Relaxed structures from a DFT study of a single Cu adatom on Cu(111) with Co in a quarter of its top layer

They can include metastable forms and reference structures, such as a clean host or a free molecule. Learned potentials proposed many of the starting structures, and made any amorphous part.

A clean slab (Co4Cu60, net moment 7.9 μB), relaxed in r2SCAN+rVV10 with the first 32 atoms held:
64
Lattice="10.0709 0 0 5.0354 8.7217 0 0 0 21.7" pbc="T T F"
Cu 1.259 0.727 2
Cu 3.777 0.727 2
Cu 6.294 0.727 2
Cu 8.812 0.727 2
Cu 2.518 2.907 2
Cu 5.035 2.907 2
Cu 7.553 2.907 2
Cu 10.071 2.907 2
Cu 3.777 5.088 2
Cu 6.294 5.088 2
Cu 8.812 5.088 2
Cu 11.33 5.088 2
Cu 5.035 7.268 2
Cu 7.553 7.268 2
Cu 10.071 7.268 2
Cu 12.589 7.268 2
Cu 2.518 1.454 4.056
Cu 5.035 1.454 4.056
Cu 7.553 1.454 4.056
Cu 10.071 1.454 4.056
Cu 3.777 3.634 4.056
Cu 6.294 3.634 4.056
Cu 8.812 3.634 4.056
Cu 11.33 3.634 4.056
Cu 5.035 5.814 4.056
Cu 7.553 5.814 4.056
Cu 10.071 5.814 4.056
Cu 12.589 5.814 4.056
Cu 6.294 7.995 4.056
Cu 8.812 7.995 4.056
Cu 11.33 7.995 4.056
Cu 13.848 7.995 4.056
Cu 0.003 0.002 6.093
Cu 2.515 0.002 6.093
Cu 5.038 0.002 6.093
Cu 7.551 0.002 6.093
Cu 1.259 2.177 6.093
Cu 3.777 2.18 6.09
Cu 6.294 2.177 6.093
Cu 8.812 2.18 6.09
Cu 2.52 4.362 6.093
Cu 5.033 4.362 6.093
Cu 7.556 4.362 6.093
Cu 10.068 4.362 6.093
Cu 3.777 6.538 6.093
Cu 6.294 6.541 6.09
Cu 8.812 6.538 6.093
Cu 11.33 6.541 6.09
Cu 3.777 0.728 8.126
Cu 8.812 0.728 8.126
Cu 2.519 2.907 8.126
Cu 5.034 2.907 8.126
Cu 7.554 2.907 8.126
Cu 10.07 2.907 8.126
Cu 6.294 5.089 8.126
Cu 11.33 5.089 8.126
Cu 5.037 7.267 8.126
Cu 7.552 7.267 8.126
Cu 10.072 7.267 8.126
Cu 12.587 7.267 8.126
Co 1.259 0.727 8.155
Co 6.294 0.727 8.155
Co 3.777 5.088 8.155
Co 8.812 5.088 8.155

A clean slab (Co4Cu60, net moment 6.8 μB), relaxed in PBEsol with the first 32 atoms held:
64
Lattice="10.08 0 0 5.04 8.7295 0 0 0 21.7195" pbc="T T F"
Cu 1.26 0.727 2.002
Cu 3.78 0.727 2.002
Cu 6.3 0.727 2.002
Cu 8.82 0.727 2.002
Cu 2.52 2.91 2.002
Cu 5.04 2.91 2.002
Cu 7.56 2.91 2.002
Cu 10.08 2.91 2.002
Cu 3.78 5.092 2.002
Cu 6.3 5.092 2.002
Cu 8.82 5.092 2.002
Cu 11.34 5.092 2.002
Cu 5.04 7.275 2.002
Cu 7.56 7.275 2.002
Cu 10.08 7.275 2.002
Cu 12.6 7.275 2.002
Cu 2.52 1.455 4.059
Cu 5.04 1.455 4.059
Cu 7.56 1.455 4.059
Cu 10.08 1.455 4.059
Cu 3.78 3.637 4.059
Cu 6.3 3.637 4.059
Cu 8.82 3.637 4.059
Cu 11.34 3.637 4.059
Cu 5.04 5.82 4.059
Cu 7.56 5.82 4.059
Cu 10.08 5.82 4.059
Cu 12.6 5.82 4.059
Cu 6.3 8.002 4.059
Cu 8.82 8.002 4.059
Cu 11.34 8.002 4.059
Cu 13.86 8.002 4.059
Cu 0.001 0 6.099
Cu 2.519 0 6.099
Cu 5.041 0 6.099
Cu 7.559 0 6.099
Cu 1.26 2.182 6.099
Cu 3.78 2.182 6.103
Cu 6.3 2.182 6.099
Cu 8.82 2.182 6.103
Cu 2.521 4.365 6.099
Cu 5.039 4.365 6.099
Cu 7.561 4.365 6.099
Cu 10.079 4.365 6.099
Cu 3.78 6.546 6.099
Cu 6.3 6.547 6.103
Cu 8.82 6.546 6.099
Cu 11.34 6.547 6.103
Co 1.26 0.727 8.077
Cu 3.78 0.726 8.142
Co 6.3 0.727 8.077
Cu 8.82 0.726 8.142
Cu 2.519 2.91 8.142
Cu 5.041 2.91 8.142
Cu 7.559 2.91 8.142
Cu 10.081 2.91 8.142
Co 3.78 5.092 8.077
Cu 6.3 5.091 8.142
Co 8.82 5.092 8.077
Cu 11.34 5.091 8.142
Cu 5.039 7.275 8.142
Cu 7.561 7.275 8.142
Cu 10.079 7.275 8.142
Cu 12.601 7.275 8.142

A clean slab (Co4Cu60), relaxed in PBEsol with the first 32 atoms held:
64
Lattice="10.08 0 0 5.04 8.7295 0 0 0 21.7195" pbc="T T F"
Cu 1.26 0.727 2.002
Cu 3.78 0.727 2.002
Cu 6.3 0.727 2.002
Cu 8.82 0.727 2.002
Cu 2.52 2.91 2.002
Cu 5.04 2.91 2.002
Cu 7.56 2.91 2.002
Cu 10.08 2.91 2.002
Cu 3.78 5.092 2.002
Cu 6.3 5.092 2.002
Cu 8.82 5.092 2.002
Cu 11.34 5.092 2.002
Cu 5.04 7.275 2.002
Cu 7.56 7.275 2.002
Cu 10.08 7.275 2.002
Cu 12.6 7.275 2.002
Cu 2.52 1.455 4.059
Cu 5.04 1.455 4.059
Cu 7.56 1.455 4.059
Cu 10.08 1.455 4.059
Cu 3.78 3.637 4.059
Cu 6.3 3.637 4.059
Cu 8.82 3.637 4.059
Cu 11.34 3.637 4.059
Cu 5.04 5.82 4.059
Cu 7.56 5.82 4.059
Cu 10.08 5.82 4.059
Cu 12.6 5.82 4.059
Cu 6.3 8.002 4.059
Cu 8.82 8.002 4.059
Cu 11.34 8.002 4.059
Cu 13.86 8.002 4.059
Cu 2.521 0.001 6.1
Cu 5.04 0.001 6.1
Cu 7.561 0.001 6.1
Cu 10.079 0.001 6.1
Cu 1.26 2.183 6.101
Cu 3.78 2.185 6.104
Cu 6.3 2.183 6.101
Cu 8.82 2.185 6.104
Cu 5.041 4.366 6.1
Cu 7.559 4.366 6.1
Cu 10.081 4.366 6.1
Cu 12.599 4.366 6.1
Cu 3.78 6.547 6.101
Cu 6.3 6.55 6.104
Cu 8.82 6.547 6.101
Cu 11.34 6.55 6.104
Co 1.26 0.727 8.067
Cu 3.78 0.728 8.142
Co 6.3 0.727 8.067
Cu 8.82 0.728 8.142
Cu 2.518 2.911 8.149
Cu 5.042 2.911 8.149
Cu 7.558 2.911 8.149
Cu 10.082 2.911 8.149
Co 3.78 5.092 8.067
Cu 6.3 5.093 8.142
Co 8.82 5.092 8.067
Cu 11.34 5.093 8.142
Cu 5.038 7.276 8.15
Cu 7.562 7.276 8.15
Cu 10.078 7.276 8.15
Cu 12.602 7.276 8.15

A clean slab (Co4Cu60, net moment 7.4 μB), relaxed in RPBE with the first 32 atoms held:
64
Lattice="10.3891 0 0 5.1946 8.9972 0 0 0 22.3857" pbc="T T F"
Cu 1.299 0.75 2.063
Cu 3.896 0.75 2.063
Cu 6.493 0.75 2.063
Cu 9.091 0.75 2.063
Cu 2.597 2.999 2.063
Cu 5.194 2.999 2.063
Cu 7.792 2.999 2.063
Cu 10.389 2.999 2.063
Cu 3.896 5.248 2.063
Cu 6.493 5.248 2.063
Cu 9.091 5.248 2.063
Cu 11.688 5.248 2.063
Cu 5.195 7.498 2.063
Cu 7.792 7.498 2.063
Cu 10.389 7.498 2.063
Cu 12.986 7.498 2.063
Cu 2.597 1.5 4.184
Cu 5.195 1.5 4.184
Cu 7.792 1.5 4.184
Cu 10.389 1.5 4.184
Cu 3.896 3.749 4.184
Cu 6.493 3.749 4.184
Cu 9.091 3.749 4.184
Cu 11.688 3.749 4.184
Cu 5.195 5.998 4.184
Cu 7.792 5.998 4.184
Cu 10.389 5.998 4.184
Cu 12.986 5.998 4.184
Cu 6.493 8.248 4.184
Cu 9.091 8.248 4.184
Cu 11.688 8.248 4.184
Cu 14.285 8.248 4.184
Cu 0.004 0.002 6.284
Cu 2.593 0.002 6.284
Cu 5.199 0.002 6.284
Cu 7.788 0.002 6.284
Cu 1.299 2.245 6.284
Cu 3.896 2.249 6.28
Cu 6.493 2.245 6.284
Cu 9.091 2.249 6.28
Cu 2.601 4.501 6.284
Cu 5.19 4.501 6.284
Cu 7.796 4.501 6.284
Cu 10.385 4.501 6.284
Cu 3.896 6.743 6.284
Cu 6.493 6.748 6.28
Cu 9.091 6.743 6.284
Cu 11.688 6.748 6.28
Co 1.299 0.75 8.353
Co 6.493 0.75 8.353
Cu 3.896 0.75 8.381
Cu 9.091 0.75 8.381
Cu 2.598 2.999 8.381
Cu 5.194 2.999 8.381
Cu 7.792 2.999 8.381
Cu 10.389 2.999 8.381
Co 3.896 5.248 8.353
Cu 6.493 5.249 8.381
Co 9.091 5.248 8.353
Cu 11.688 5.249 8.381
Cu 5.195 7.497 8.381
Cu 7.791 7.497 8.381
Cu 10.39 7.497 8.381
Cu 12.986 7.497 8.381

A clean slab (Co4Cu60), relaxed in RPBE with the first 32 atoms held:
64
Lattice="10.3891 0 0 5.1946 8.9972 0 0 0 22.3857" pbc="T T F"
Cu 1.299 0.75 2.063
Cu 3.896 0.75 2.063
Cu 6.493 0.75 2.063
Cu 9.091 0.75 2.063
Cu 2.597 2.999 2.063
Cu 5.195 2.999 2.063
Cu 7.792 2.999 2.063
Cu 10.389 2.999 2.063
Cu 3.896 5.248 2.063
Cu 6.493 5.248 2.063
Cu 9.091 5.248 2.063
Cu 11.688 5.248 2.063
Cu 5.195 7.498 2.063
Cu 7.792 7.498 2.063
Cu 10.389 7.498 2.063
Cu 12.986 7.498 2.063
Cu 2.597 1.5 4.184
Cu 5.195 1.5 4.184
Cu 7.792 1.5 4.184
Cu 10.389 1.5 4.184
Cu 3.896 3.749 4.184
Cu 6.493 3.749 4.184
Cu 9.091 3.749 4.184
Cu 11.688 3.749 4.184
Cu 5.195 5.998 4.184
Cu 7.792 5.998 4.184
Cu 10.389 5.998 4.184
Cu 12.986 5.998 4.184
Cu 6.493 8.247 4.184
Cu 9.091 8.247 4.184
Cu 11.688 8.247 4.184
Cu 14.285 8.247 4.184
Cu -0.001 -0.001 6.28
Cu 5.194 -0.001 6.28
Cu 3.888 2.244 6.288
Cu 9.082 2.244 6.289
Cu 6.488 2.253 6.277
Cu 11.682 2.253 6.277
Cu 2.597 4.498 6.28
Cu 5.195 4.492 6.277
Cu 7.791 4.498 6.28
Cu 10.389 4.492 6.277
Cu 6.485 6.743 6.289
Cu 11.68 6.743 6.288
Cu 9.085 6.752 6.277
Cu 14.279 6.752 6.277
Cu 7.792 8.99 6.277
Cu 12.987 8.99 6.277
Co 1.304 0.753 8.298
Co 6.499 0.753 8.297
Co 3.902 5.252 8.297
Co 9.096 5.252 8.298
Cu 3.897 0.747 8.396
Cu 9.092 0.747 8.397
Cu 2.595 3.001 8.396
Cu 5.192 2.997 8.391
Cu 7.79 3.001 8.397
Cu 10.386 2.997 8.391
Cu 6.494 5.246 8.397
Cu 11.689 5.246 8.396
Cu 5.193 7.5 8.397
Cu 7.789 7.496 8.391
Cu 10.387 7.5 8.396
Cu 12.984 7.496 8.391
